Relaxed structures from a DFT study of the reaction Si-O + H2O → Si-OH + H-O of one molecule with one Si-O bond in amorphous Y2Si2O7

They can include metastable forms, forms that only their symmetry keeps from distorting, and reference structures, such as a clean host or a free molecule. Many lattices were held, and may come from another functional. Learned potentials proposed many of the starting structures, and made any amorphous part.

A cell of the film with the gas or its products, at a minimum along the reaction's path (2 H, 71 O, 20 Si and 20 Y atoms), relaxed in r2SCAN+rVV10:
113
Lattice="11.143 0.1058 -0.0613 0.1051 11.2073 -0.0547 -0.059 -0.0543 11.3881" pbc="T T T"
O 6.799 6.308 0.015
Si 10.189 7.125 0.045
O 10.98 0.224 0.063
O 3.48 1.576 0.074
Y 4.853 4.712 0.149
O 10.31 5.57 0.462
O 7.705 1.107 0.597
O 8.142 3.778 0.916
Y 2.282 8.145 0.902
O 2.03 5.863 1.023
O 1.121 2.205 1.096
O 5.679 2.853 1.212
Si 7.253 2.496 1.308
O 9.888 8.165 1.287
O 6.108 8.471 1.316
Y 9.36 10.868 1.319
Si 2.748 2.066 1.378
Si 6.54 6.861 1.514
Y 10.31 3.656 1.654
O 3.173 3.647 1.772
O 5.355 5.94 2.081
O 3.725 9.394 2.088
Si 2.251 4.937 2.328
O 9.725 1.632 2.475
O 7.875 6.9 2.471
Si 5.282 9.3 2.494
O 3.066 1.111 2.64
Si 9.058 7.992 2.69
O 0.836 4.377 2.867
O 7.37 2.341 2.99
O 1.311 8.277 2.956
O 8.506 9.483 2.955
O 5.896 10.712 3.002
O 0.258 10.89 3.057
Y 5.096 1.732 3.316
O 2.977 5.705 3.503
Y 2.281 10.393 3.64
O 9.406 4.199 3.658
Si 10.467 0.982 3.756
O 10.1 7.431 3.796
O 5.429 8.276 3.818
Si 8.01 3.484 4.044
O 6.812 4.509 4.253
Y 4.862 5.549 4.344
Si 0.469 7.842 4.268
O 0.26 2.065 4.514
O 4.241 3.226 4.591
H 7.404 5.793 4.756
Y 7.549 10.464 4.759
O 9.492 0.3 4.877
Y 0.154 4.563 4.931
O 1.048 6.601 5.186
O 2.369 0.616 5.306
O 6.104 1.208 5.263
H 7.715 7.363 5.254
Si 4.846 8.604 5.34
O 3.343 9.194 5.257
O 8.302 2.66 5.422
O 7.234 6.531 5.431
O 0.589 9.07 5.355
Si 1.354 1.739 5.747
O 8.703 8.927 5.843
O 1.993 3.278 5.955
O 5.841 9.674 6.006
Si 3.719 3.312 6.134
O 4.627 7.187 6.079
Si 7.134 1.955 6.279
O 4.319 4.75 6.563
Y 2.171 7.901 6.659
Y 10.554 10.585 6.684
O 10.325 4.106 6.753
O 9.891 6.716 6.931
O 0.408 1.285 6.97
O 7.541 0.684 7.203
O 3.959 2.132 7.201
O 6.537 3.167 7.233
Si 8.912 8.046 7.193
Y 6.194 5.766 7.438
Y 5.3 11.174 7.575
Si 9.774 5.291 7.711
O 7.524 7.639 7.89
O 9.821 8.994 8.11
O 1.282 9.624 8.058
O 8.241 5.098 8.168
O 2.487 6.5 8.446
Y 10.398 2.452 8.491
O 3.632 8.73 8.548
O 3.292 0.003 8.758
O 9.887 0.351 8.77
Si 6.601 2.933 8.873
O 5.296 6.85 9.05
O 10.647 4.988 9.081
Si 2.569 9.903 9.058
O 6.404 10.124 9.114
Si 3.754 7.218 9.218
O 5.726 1.631 9.257
O 8.156 2.653 9.283
Y 3.315 2.111 9.428
O 6.124 4.263 9.648
Y 7.801 0.376 9.707
O 1.112 1.742 9.754
Y 10.855 9.759 9.849
Y 7.088 8.273 9.952
O 3.13 4.165 10.2
Y 1.463 5.48 10.213
O 8.983 7.097 10.312
Y 8.443 4.835 10.42
O 2.029 9.645 10.551
O 3.437 7.048 10.788
O 8.742 9.862 10.786
O 10.242 2.735 10.902
O 0.386 7.543 10.886
Si 0.3 1.548 11.146

A cell of the film with the gas or its products, at a minimum along the reaction's path (2 H, 71 O, 20 Si and 20 Y atoms), relaxed in r2SCAN+rVV10:
113
Lattice="11.143 0.1058 -0.0613 0.1051 11.2073 -0.0547 -0.059 -0.0543 11.3881" pbc="T T T"
O 6.876 6.472 -0.032
O 10.928 0.328 0.111
O 5.532 2.991 0.118
Si 10.18 7.124 0.085
O 3.287 1.299 0.278
O 7.569 1.117 0.397
O 10.193 5.591 0.592
Si 6.818 2.458 0.913
Y 2.29 8.088 0.947
O 7.881 3.738 1.029
O 2.253 5.777 1.095
O 1.025 2.247 1.249
O 9.851 8.206 1.274
O 6.013 8.553 1.308
Y 9.247 11.025 1.302
Si 2.63 1.954 1.547
Si 6.514 6.972 1.466
Y 10.179 3.722 1.842
O 3.203 3.453 1.967
O 5.331 5.999 1.964
O 3.627 9.378 2.19
H 7.335 4.374 2.366
Si 2.361 4.821 2.404
O 6.318 2.114 2.497
O 7.815 6.986 2.462
Si 5.193 9.268 2.549
O 9.524 1.749 2.629
Si 9.001 8.08 2.663
O 2.843 0.972 2.809
O 0.855 4.4 2.854
O 8.429 9.572 2.876
H 6.584 2.926 3.03
O 1.239 8.263 2.965
O 0.131 10.924 3.002
O 5.796 10.633 3.153
O 6.994 4.36 3.318
O 3.04 5.476 3.697
Y 2.112 10.278 3.716
Si 10.408 1.017 3.78
O 10 7.593 3.825
O 5.39 8.187 3.802
Y 4.697 1.329 3.893
O 9.576 4.653 3.906
Y 5.08 5.5 4.304
Si 0.367 7.921 4.289
O 0.383 1.961 4.52
Si 8.124 4.412 4.559
O 4.592 3.243 4.841
Y 7.565 10.378 4.758
O 9.435 0.352 4.89
Y 0.476 4.603 4.98
O 8.17 2.883 5.135
O 0.978 6.713 5.212
O 3.317 8.988 5.318
O 0.551 9.203 5.329
O 2.64 0.618 5.353
Si 4.873 8.507 5.357
O 7.318 5.451 5.471
O 6.269 1.039 5.566
Si 1.502 1.683 5.758
O 2.148 3.222 5.915
O 8.82 9.046 5.899
O 4.995 7.067 6.02
O 5.765 9.699 5.97
Si 7.404 2.011 6.247
Si 3.842 3.359 6.313
O 10.446 4.208 6.742
O 4.291 4.816 6.754
Y 1.968 8.007 6.753
Y 10.369 10.746 6.787
O 0.535 1.266 6.973
O 10.05 6.853 7.083
O 8.259 0.989 7.166
O 6.697 3.161 7.19
Si 8.943 8.1 7.204
O 4.008 2.149 7.354
Y 6.291 5.711 7.442
Y 5.188 11.207 7.547
Si 9.903 5.364 7.753
O 7.533 7.601 7.773
O 1.227 9.679 8.139
O 8.395 5.134 8.232
O 9.64 9.133 8.241
O 2.437 6.565 8.436
Y 10.519 2.507 8.499
O 3.603 8.796 8.527
Si 6.703 2.964 8.821
O 3.272 0.06 8.877
O 10.076 0.42 8.929
O 6.508 10.156 8.911
O 5.884 1.597 9.122
O 10.768 4.975 9.114
O 5.272 6.866 9.086
Si 2.539 9.95 9.124
Si 3.733 7.272 9.169
O 8.225 2.712 9.352
O 6.205 4.372 9.426
Y 7.896 0.395 9.596
Y 3.594 2.103 9.78
Y 7.208 8.318 9.832
O 1.142 1.967 9.902
Y 10.853 9.787 9.957
O 3.187 4.199 10.117
Y 1.514 5.455 10.247
O 9.076 7.101 10.259
Y 8.532 4.778 10.451
O 2.019 9.618 10.609
O 3.405 7.061 10.745
O 8.718 9.903 10.805
O 10.181 2.865 11.048
O 0.432 7.469 10.992
Si 0.256 1.674 11.237
Y 4.863 5.039 11.181

A cell of the film after the reaction (2 H, 71 O, 20 Si and 20 Y atoms), relaxed in r2SCAN+rVV10:
113
Lattice="11.143 0.1058 -0.0613 0.1051 11.2073 -0.0547 -0.059 -0.0543 11.3881" pbc="T T T"
O 6.797 6.319 0.028
O 10.894 0.321 0.091
Si 10.136 7.16 0.082
O 7.736 1.113 0.245
O 3.362 1.53 0.152
Y 4.853 4.735 0.16
O 10.207 5.63 0.601
Y 2.254 8.15 0.93
O 8.036 3.691 1.093
O 2.074 5.868 1.11
O 1.06 2.257 1.22
Si 7.166 2.308 1.152
O 5.627 2.767 1.16
O 9.825 8.238 1.29
O 6.055 8.518 1.301
Y 9.235 10.909 1.253
Si 2.692 2.069 1.473
Si 6.51 6.925 1.499
Y 10.253 3.788 1.838
O 3.183 3.638 1.852
O 5.339 5.978 2.072
O 3.668 9.377 2.117
Si 2.298 4.952 2.427
H 7.137 4.213 2.508
O 7.832 6.955 2.479
Si 5.226 9.298 2.514
O 9.674 1.753 2.597
O 3.04 1.134 2.742
O 7.3 1.57 2.679
Si 9.002 8.065 2.705
O 8.436 9.561 2.923
H 8.246 1.775 2.98
O 0.861 4.426 2.961
O 1.285 8.319 2.968
O 5.758 10.704 3.077
O 0.28 10.97 3.066
Y 5.107 1.751 3.348
O 6.813 4.122 3.435
O 3.049 5.659 3.63
Y 2.285 10.38 3.709
Si 10.493 1.028 3.801
O 10.057 7.569 3.816
O 5.443 8.249 3.797
O 9.447 4.589 3.886
Y 5.022 5.504 4.349
Si 0.428 7.925 4.279
O 0.31 2.091 4.551
Si 8.017 4.335 4.592
O 4.383 3.261 4.707
Y 7.53 10.509 4.746
O 9.473 0.393 4.894
Y 0.288 4.627 5.057
O 1.013 6.692 5.202
O 6.104 1.222 5.316
O 8.171 2.883 5.335
Si 4.924 8.551 5.346
O 3.375 9.049 5.312
O 2.4 0.588 5.399
O 0.597 9.162 5.358
O 7.25 5.431 5.473
Si 1.389 1.737 5.791
O 8.79 9.074 5.855
O 2.043 3.274 5.975
O 4.96 7.109 6.035
O 5.83 9.721 5.973
Si 3.753 3.344 6.215
Si 7.164 2.025 6.256
O 4.277 4.789 6.665
Y 2.084 7.952 6.714
Y 10.475 10.63 6.707
O 10.31 4.155 6.811
O 0.417 1.327 7.006
O 9.91 6.76 6.967
O 7.703 0.762 7.125
Si 8.896 8.086 7.134
O 3.954 2.147 7.273
O 6.535 3.167 7.283
Y 6.233 5.695 7.445
Y 5.127 0.016 7.565
O 7.491 7.609 7.74
Si 9.788 5.352 7.789
O 1.241 9.623 8.093
O 9.713 9.032 8.166
O 8.281 5.13 8.308
O 2.47 6.492 8.448
Y 10.411 2.498 8.518
O 3.597 8.723 8.557
O 3.256 0.002 8.767
O 9.957 0.378 8.79
Si 6.619 2.897 8.916
O 6.396 10.082 8.966
O 10.705 5.032 9.129
O 5.289 6.848 9.073
Si 2.544 9.898 9.082
O 5.745 1.58 9.244
Si 3.745 7.205 9.218
O 8.187 2.634 9.28
Y 7.831 0.302 9.522
Y 3.295 2.087 9.516
O 6.154 4.199 9.743
Y 7.093 8.235 9.825
O 1.059 1.873 9.861
Y 10.841 9.79 9.879
O 3.151 4.157 10.24
Y 1.493 5.492 10.266
O 8.969 7.074 10.315
Y 8.466 4.779 10.512
O 2 9.658 10.576
O 3.389 7.037 10.785
O 8.726 9.849 10.754
O 0.36 7.533 10.94
O 10.196 2.892 11.041
Si 0.226 1.664 11.248

A cell of the film with the gas or its products, at a minimum along the reaction's path (2 H, 71 O, 20 Si and 20 Y atoms), relaxed in r2SCAN+rVV10:
113
Lattice="11.143 0.1058 -0.0613 0.1051 11.2073 -0.0547 -0.059 -0.0543 11.3881" pbc="T T T"
Y 4.782 4.88 0.048
Si 10.211 7.138 0.031
O 10.898 0.215 0.166
O 3.434 1.46 0.195
O 10.388 5.58 0.401
O 7.687 1.373 0.815
O 8.176 4.002 0.871
Y 2.257 8.128 0.893
O 5.617 3.039 0.966
O 2.13 5.847 1.04
O 1.103 2.138 1.231
Si 7.158 2.851 1.319
O 9.938 8.165 1.281
O 6.072 8.474 1.333
Y 9.227 10.912 1.367
Si 2.74 2.013 1.499
Si 6.55 6.88 1.464
Y 10.257 3.732 1.693
O 3.149 3.599 1.836
O 5.414 5.911 2.068
O 3.657 9.306 2.107
Si 2.264 4.909 2.354
O 7.914 6.862 2.37
Si 5.205 9.21 2.526
O 9.696 1.716 2.633
Si 9.072 7.958 2.665
O 3.114 1.096 2.781
O 0.802 4.419 2.843
H 8.416 1.364 2.926
O 8.484 9.43 2.937
O 7.054 3.287 3.013
O 1.298 8.266 2.966
O 5.705 10.603 3.131
O 0.321 10.94 3.057
O 7.581 0.932 3.414
Y 5.203 1.615 3.373
O 2.96 5.617 3.586
Y 2.3 10.317 3.726
Si 10.552 0.981 3.834
O 9.419 4.39 3.775
O 10.094 7.432 3.795
O 5.418 8.162 3.804
H 7.789 1.514 4.199
Si 7.94 3.985 4.268
Y 4.919 5.464 4.298
Si 0.45 7.844 4.274
O 0.352 2.056 4.566
O 4.417 3.162 4.67
Y 7.553 10.335 4.769
O 9.595 0.309 4.958
Y 0.271 4.544 4.954
O 7.036 5.068 5.039
O 1.028 6.613 5.204
O 8.123 2.67 5.281
O 3.359 8.944 5.333
O 2.372 0.498 5.441
Si 4.912 8.473 5.356
O 0.58 9.088 5.355
O 6.017 1.104 5.472
Si 1.399 1.685 5.83
O 8.866 9.003 5.877
O 2.07 3.215 5.954
O 5.016 7.015 5.993
O 5.822 9.623 6.01
Si 3.772 3.27 6.181
Si 7.123 1.939 6.336
O 4.273 4.734 6.596
O 10.355 4.062 6.732
Y 2.003 7.922 6.739
Y 10.486 10.599 6.767
O 9.967 6.711 6.936
O 0.424 1.294 7.05
O 7.695 0.738 7.247
Si 8.948 8.023 7.155
O 3.972 2.108 7.279
O 6.548 3.151 7.282
Y 6.229 5.635 7.331
Y 5.253 11.198 7.503
Si 9.816 5.261 7.673
O 7.518 7.549 7.71
O 8.285 5.074 8.116
O 1.208 9.633 8.116
O 9.725 8.958 8.218
O 2.441 6.459 8.438
O 3.555 8.697 8.527
Y 10.423 2.441 8.582
O 3.389 11.175 8.707
O 9.873 0.352 8.867
Si 6.595 2.941 8.928
O 5.276 6.831 8.943
O 6.416 10.135 9.029
O 10.658 4.957 9.064
Si 2.533 9.892 9.081
Si 3.737 7.177 9.167
O 5.734 1.625 9.296
O 8.149 2.68 9.357
Y 3.336 2.037 9.558
O 6.117 4.312 9.611
Y 7.757 0.406 9.735
Y 7.073 8.252 9.778
O 1.112 1.665 9.864
Y 10.801 9.78 9.925
O 3.072 4.115 10.193
Y 1.43 5.451 10.231
O 8.985 7.141 10.318
Y 8.439 4.912 10.358
O 2.01 9.654 10.582
O 3.451 7.013 10.751
O 0.403 7.541 10.853
O 8.639 9.93 10.868
O 10.272 2.743 10.988
Si 0.294 1.519 11.261
O 6.687 6.343 11.318

A cell of the film with the gas or its products, at a minimum along the reaction's path (2 H, 71 O, 20 Si and 20 Y atoms), relaxed in r2SCAN+rVV10:
113
Lattice="11.143 0.1058 -0.0613 0.1051 11.2073 -0.0547 -0.059 -0.0543 11.3881" pbc="T T T"
Si 10.202 7.121 0.038
Y 4.815 4.732 0.126
O 10.886 0.243 0.224
O 3.436 1.521 0.171
H 8.785 2.101 0.169
O 10.392 5.572 0.431
O 7.973 1.663 0.614
Y 2.192 8.134 0.91
O 8.105 4.156 1.004
O 2.118 5.872 1.103
O 1.104 2.21 1.237
O 5.666 2.844 1.235
O 9.96 8.148 1.292
O 6.019 8.411 1.394
Si 2.743 2.039 1.496
Si 7.225 2.929 1.523
Si 6.538 6.829 1.474
Y 9.179 10.959 1.504
O 3.183 3.631 1.814
Y 10.253 3.819 1.827
O 5.451 5.807 2.094
O 3.6 9.268 2.106
O 7.925 6.821 2.342
Si 2.299 4.919 2.395
Si 5.125 9.117 2.584
O 9.725 1.808 2.656
Si 9.066 7.926 2.661
O 3.105 1.105 2.763
O 0.856 4.4 2.891
O 8.448 9.374 2.94
O 7.425 0.692 2.983
O 1.268 8.288 3.008
O 0.305 10.972 3.086
O 7.208 3.231 3.181
H 8.066 1.375 3.254
O 5.548 10.493 3.277
Y 5.245 1.539 3.377
O 2.98 5.576 3.664
Y 2.285 10.323 3.742
Si 10.526 1.035 3.837
O 10.071 7.43 3.814
O 5.296 8.026 3.828
O 9.505 4.47 3.89
Y 4.966 5.451 4.343
Si 0.406 7.876 4.311
Si 8.062 3.987 4.423
O 0.365 2.052 4.617
O 4.46 3.114 4.673
Y 7.54 10.396 4.711
O 9.53 0.323 4.908
Y 0.406 4.542 5.015
O 7.08 5.061 5.121
O 0.994 6.644 5.237
O 8.323 2.733 5.443
Si 4.88 8.43 5.395
O 3.328 8.921 5.406
O 0.524 9.118 5.393
O 2.397 0.479 5.483
O 6.16 1.09 5.474
Si 1.412 1.659 5.861
O 8.84 9.021 5.91
O 2.117 3.175 5.991
O 5.81 9.604 5.981
O 5.02 6.983 6.054
Si 3.825 3.216 6.178
Si 7.276 1.903 6.339
O 4.317 4.673 6.619
O 10.463 4.213 6.794
Y 1.925 7.93 6.787
Y 10.364 10.657 6.791
O 0.416 1.302 7.077
O 7.923 0.699 7.211
O 10.021 6.872 7.178
Si 8.869 8.098 7.229
O 4.008 2.051 7.28
O 6.592 3.061 7.311
Y 6.241 5.59 7.365
Y 5.142 11.149 7.463
O 7.462 7.504 7.713
Si 9.862 5.352 7.768
O 8.322 5.069 8.153
O 1.096 9.581 8.178
O 9.408 9.151 8.345
O 2.421 6.42 8.444
Y 10.397 2.488 8.572
O 3.487 8.684 8.567
O 3.268 11.166 8.689
O 9.959 0.396 8.947
Si 6.604 2.858 8.949
O 5.242 6.805 8.962
O 6.344 10.067 8.953
Si 2.446 9.867 9.11
O 10.649 4.952 9.171
Si 3.703 7.151 9.185
O 5.744 1.534 9.289
O 8.163 2.613 9.37
Y 3.273 2.032 9.53
Y 7.78 0.272 9.559
O 6.134 4.213 9.679
Y 7.017 8.214 9.777
O 1.03 1.857 9.936
Y 10.735 9.797 10.008
O 3.125 4.11 10.215
Y 1.463 5.438 10.283
Y 8.431 4.892 10.399
O 8.945 7.124 10.356
O 1.952 9.679 10.624
O 3.389 7.006 10.765
O 0.378 7.521 10.826
O 8.568 9.999 10.96
O 10.099 2.703 11.132
Si 0.226 1.562 11.326
O 6.632 6.316 11.314

A cell of the film with the gas or its products, at a minimum along the reaction's path (2 H, 71 O, 20 Si and 20 Y atoms), relaxed in r2SCAN+rVV10:
113
Lattice="11.143 0.1058 -0.0613 0.1051 11.2073 -0.0547 -0.059 -0.0543 11.3881" pbc="T T T"
O 6.715 6.342 -0.067
Si 10.153 7.222 0.023
O 3.452 1.624 0.135
Y 4.79 4.741 0.081
O 10.843 0.286 0.235
O 10.356 5.67 0.38
O 7.862 1.361 0.895
Y 2.312 8.105 0.926
O 8.135 4.03 0.974
O 1.956 5.834 0.999
O 1.098 2.305 1.173
O 5.655 2.909 1.168
O 9.843 8.168 1.339
O 6.073 8.423 1.337
Si 2.712 2.113 1.439
Si 7.228 2.787 1.4
Si 6.536 6.82 1.47
Y 9.254 10.642 1.485
Y 10.337 3.994 1.716
O 3.18 3.687 1.832
H 9.199 1.77 1.923
O 5.425 5.828 2.076
O 3.678 9.367 2.144
Si 2.271 4.995 2.347
O 7.908 6.727 2.371
O 9.932 2.019 2.538
Si 5.255 9.281 2.504
O 3.007 1.131 2.696
Si 9.041 7.814 2.752
O 1.242 8.283 2.936
O 0.896 4.448 2.99
O 5.853 10.706 2.954
O 7.232 2.923 3.124
O 8.422 9.233 3.111
O 11.084 11.001 3.098
H 7.909 1.41 3.337
Y 5.092 1.647 3.292
O 8.376 0.552 3.375
O 3.03 5.901 3.391
Y 2.103 10.368 3.659
O 9.387 4.444 3.795
O 10.148 7.271 3.803
O 5.464 8.263 3.805
Si 10.157 0.983 3.931
Si 7.97 3.895 4.331
Y 4.86 5.498 4.308
Si 0.482 7.777 4.277
O 0.104 2.044 4.634
O 4.306 3.2 4.594
Y 7.642 10.384 4.876
Y 0.162 4.556 5.034
O 6.954 4.976 4.959
O 6.135 1.204 5.241
O 1.117 6.573 5.205
O 9.586 0.367 5.348
O 2.209 0.513 5.338
Si 4.902 8.554 5.329
O 3.353 9.037 5.273
O 0.609 9.021 5.353
O 8.261 2.742 5.461
Si 1.252 1.694 5.792
O 1.986 3.209 5.892
O 4.948 7.084 5.989
O 8.925 8.996 5.955
O 5.809 9.687 6.019
Si 3.691 3.269 6.121
Si 7.112 1.962 6.297
O 4.208 4.737 6.546
Y 2.122 7.906 6.706
O 10.346 4.021 6.824
Y 10.634 10.5 6.833
O 9.932 6.639 6.9
O 0.493 1.293 7.152
O 3.928 2.092 7.199
Si 8.987 7.996 7.209
O 7.449 0.728 7.29
O 6.474 3.151 7.275
Y 6.206 5.628 7.308
Y 5.289 11.198 7.577
Si 9.775 5.238 7.719
O 7.531 7.547 7.733
O 8.238 5.054 8.142
O 1.296 9.585 8.155
O 9.849 8.845 8.279
O 2.453 6.483 8.455
Y 10.365 2.407 8.571
O 3.64 8.686 8.606
O 9.809 0.314 8.848
O 3.403 11.171 8.753
Si 6.551 2.904 8.917
O 5.283 6.766 8.938
O 10.609 4.985 9.112
Si 2.595 9.862 9.139
O 6.4 10.118 9.115
Si 3.761 7.145 9.208
O 5.662 1.623 9.329
O 8.108 2.637 9.346
Y 3.209 2.064 9.463
O 6.101 4.255 9.662
Y 7.747 0.378 9.808
Y 7.037 8.208 9.809
O 1.014 1.666 9.896
Y 10.843 9.847 9.958
O 3.039 4.143 10.172
Y 1.396 5.485 10.215
O 8.924 7.13 10.322
Y 8.421 4.866 10.395
O 2.059 9.653 10.64
O 3.481 6.971 10.793
O 0.359 7.64 10.904
O 8.668 9.871 10.873
O 10.194 2.842 11.021
Si 0.195 1.602 11.305

A cell of the film after the reaction (2 H, 71 O, 20 Si and 20 Y atoms), relaxed in r2SCAN+rVV10:
113
Lattice="11.143 0.1058 -0.0613 0.1051 11.2073 -0.0547 -0.059 -0.0543 11.3881" pbc="T T T"
Si 10.173 7.174 0.017
O 3.462 1.536 0.092
Y 4.79 4.757 0.084
O 10.89 0.277 0.173
O 10.346 5.615 0.369
O 7.729 1.312 0.806
O 8.031 4.002 0.893
Y 2.298 8.091 0.92
O 1.987 5.822 1.006
O 1.117 2.196 1.139
O 5.593 2.904 1.226
O 9.917 8.154 1.305
O 6.06 8.443 1.311
Si 2.741 2.037 1.396
Si 7.176 2.733 1.361
Si 6.531 6.847 1.46
Y 9.264 10.873 1.463
Y 10.143 3.946 1.694
O 3.144 3.623 1.78
O 5.409 5.869 2.081
O 3.676 9.353 2.147
H 11.131 1.779 2.217
Si 2.216 4.902 2.315
O 7.917 6.793 2.339
O 10.18 1.851 2.472
Si 5.257 9.287 2.491
O 3.016 1.085 2.679
Si 9.059 7.895 2.693
O 0.8 4.349 2.868
O 1.276 8.235 2.967
O 8.453 9.332 3.017
O 5.866 10.706 2.952
O 7.274 2.894 3.092
O 11.129 10.937 3.193
H 8.008 1.548 3.32
Y 5.086 1.631 3.295
O 8.458 0.679 3.431
O 2.941 5.698 3.47
Y 2.134 10.306 3.699
O 9.381 4.384 3.791
O 10.11 7.332 3.792
O 5.473 8.268 3.792
Si 10.179 0.926 4.001
Si 7.959 3.866 4.338
Y 4.844 5.482 4.292
Si 0.458 7.761 4.289
O 4.323 3.179 4.597
O 0.118 1.998 4.7
Y 7.645 10.392 4.835
O 6.934 4.945 4.934
Y 0.231 4.479 4.972
O 6.137 1.182 5.236
O 1.063 6.536 5.21
O 2.267 0.493 5.349
Si 4.923 8.533 5.326
O 3.363 8.989 5.295
O 9.582 0.323 5.406
O 0.615 8.99 5.382
O 8.252 2.723 5.474
Si 1.293 1.646 5.83
O 2.005 3.174 5.9
O 8.884 8.974 5.933
O 4.984 7.056 5.964
O 5.823 9.674 6.008
Si 3.708 3.25 6.12
Si 7.096 1.942 6.303
O 4.199 4.726 6.546
Y 2.106 7.856 6.715
O 10.369 4.046 6.769
O 9.933 6.679 6.933
Y 10.624 10.457 6.874
O 0.524 1.24 7.177
O 3.944 2.069 7.193
Si 8.934 7.995 7.203
O 7.431 0.718 7.305
O 6.456 3.141 7.265
Y 6.194 5.614 7.304
Y 5.273 11.161 7.578
Si 9.789 5.245 7.685
O 7.49 7.522 7.732
O 8.247 5.033 8.092
O 1.263 9.514 8.174
O 9.73 8.879 8.298
Y 10.343 2.405 8.518
O 2.451 6.449 8.469
O 3.624 8.664 8.61
O 3.358 11.147 8.73
O 9.823 0.315 8.869
Si 6.541 2.891 8.905
O 5.274 6.747 8.939
O 10.603 4.958 9.087
Si 2.566 9.832 9.142
O 6.379 10.103 9.12
Si 3.755 7.126 9.217
O 5.65 1.615 9.324
O 8.101 2.63 9.322
Y 3.229 2.053 9.438
O 6.104 4.249 9.652
Y 7.73 0.372 9.805
O 1.023 1.754 9.836
Y 7.04 8.209 9.819
Y 10.787 9.789 9.985
O 3.067 4.122 10.178
Y 1.393 5.435 10.217
Y 8.398 4.868 10.339
O 8.931 7.118 10.325
O 2.039 9.631 10.647
O 3.488 6.959 10.804
O 0.378 7.562 10.86
O 8.662 9.9 10.902
O 10.18 2.819 11.006
Si 0.205 1.6 11.224
O 6.643 6.295 11.315

A cell of the film after the gas was taken out (70 O, 20 Si and 20 Y atoms), relaxed in r2SCAN+rVV10:
110
Lattice="11.143 0.1058 -0.0613 0.1051 11.2073 -0.0547 -0.059 -0.0543 11.3881" pbc="T T T"
O 6.739 6.351 -0.035
O 10.947 0.256 0.103
Y 4.839 4.767 0.126
Si 10.205 7.124 0.061
O 3.413 1.531 0.162
O 10.351 5.569 0.467
O 7.68 1.246 0.793
O 8.127 3.919 0.948
Y 2.319 8.148 0.899
O 2.108 5.875 1.052
O 1.069 2.223 1.173
O 5.646 2.929 1.231
O 9.924 8.173 1.292
O 6.073 8.503 1.261
Si 7.23 2.682 1.434
Y 9.327 10.945 1.381
Si 2.693 2.053 1.463
Si 6.533 6.907 1.475
Y 10.249 3.704 1.745
O 3.149 3.628 1.833
O 5.399 5.946 2.101
O 3.723 9.425 2.125
Si 2.254 4.941 2.364
O 7.882 6.923 2.401
Si 5.306 9.38 2.44
O 9.619 1.701 2.601
O 3.02 1.117 2.742
Si 9.055 8.008 2.674
O 0.813 4.417 2.87
O 8.497 9.497 2.937
O 5.939 10.805 2.877
O 1.308 8.286 2.953
O 7.232 2.858 3.142
O 0.222 10.939 3.086
Y 5.109 1.714 3.292
O 2.968 5.66 3.577
Y 2.24 10.337 3.708
Si 10.42 1.007 3.823
O 9.429 4.347 3.794
O 10.084 7.472 3.798
O 5.574 8.435 3.777
Si 8.013 3.785 4.332
Y 4.92 5.421 4.302
Si 0.449 7.86 4.26
O 0.268 2.047 4.569
O 4.343 3.179 4.661
Y 7.519 10.4 4.75
O 9.443 0.308 4.927
Y 0.245 4.565 4.973
O 6.997 4.876 4.955
O 6.186 1.184 5.22
O 1.022 6.634 5.196
Si 4.96 8.518 5.311
O 3.378 8.887 5.29
O 0.58 9.109 5.341
O 2.338 0.507 5.41
O 8.338 2.698 5.519
Si 1.347 1.679 5.802
O 5.185 7.032 5.865
O 8.79 9.019 5.877
O 2.029 3.204 5.956
O 5.787 9.702 6.026
Si 3.734 3.28 6.182
Si 7.159 1.923 6.299
O 4.246 4.752 6.589
Y 2.003 7.939 6.732
Y 10.452 10.583 6.736
O 10.425 4.093 6.79
O 9.917 6.695 6.893
O 0.38 1.263 7.021
Si 8.924 8.021 7.14
O 7.52 0.664 7.254
O 3.966 2.101 7.255
O 6.497 3.103 7.273
Y 6.254 5.614 7.309
Y 5.284 11.17 7.603
Si 9.822 5.281 7.708
O 7.517 7.538 7.738
O 8.291 5.04 8.143
O 1.222 9.635 8.109
O 9.77 8.926 8.176
O 2.441 6.471 8.438
Y 10.371 2.44 8.525
O 3.575 8.697 8.523
O 3.378 11.183 8.742
O 9.836 0.338 8.818
Si 6.577 2.902 8.917
O 5.278 6.799 8.904
O 10.656 5.012 9.107
Si 2.54 9.88 9.085
O 6.396 10.093 9.123
Si 3.751 7.168 9.165
O 5.701 1.609 9.335
O 8.134 2.628 9.324
Y 3.3 2.072 9.511
O 6.13 4.256 9.661
Y 7.75 0.375 9.793
O 1.075 1.78 9.813
Y 7.074 8.196 9.825
Y 10.798 9.765 9.909
O 3.122 4.14 10.221
Y 1.456 5.464 10.248
O 8.98 7.098 10.341
Y 8.469 4.83 10.411
O 2.019 9.63 10.584
O 3.477 7.023 10.753
O 0.404 7.531 10.891
O 8.709 9.906 10.857
O 10.197 2.771 10.965
Si 0.258 1.588 11.207
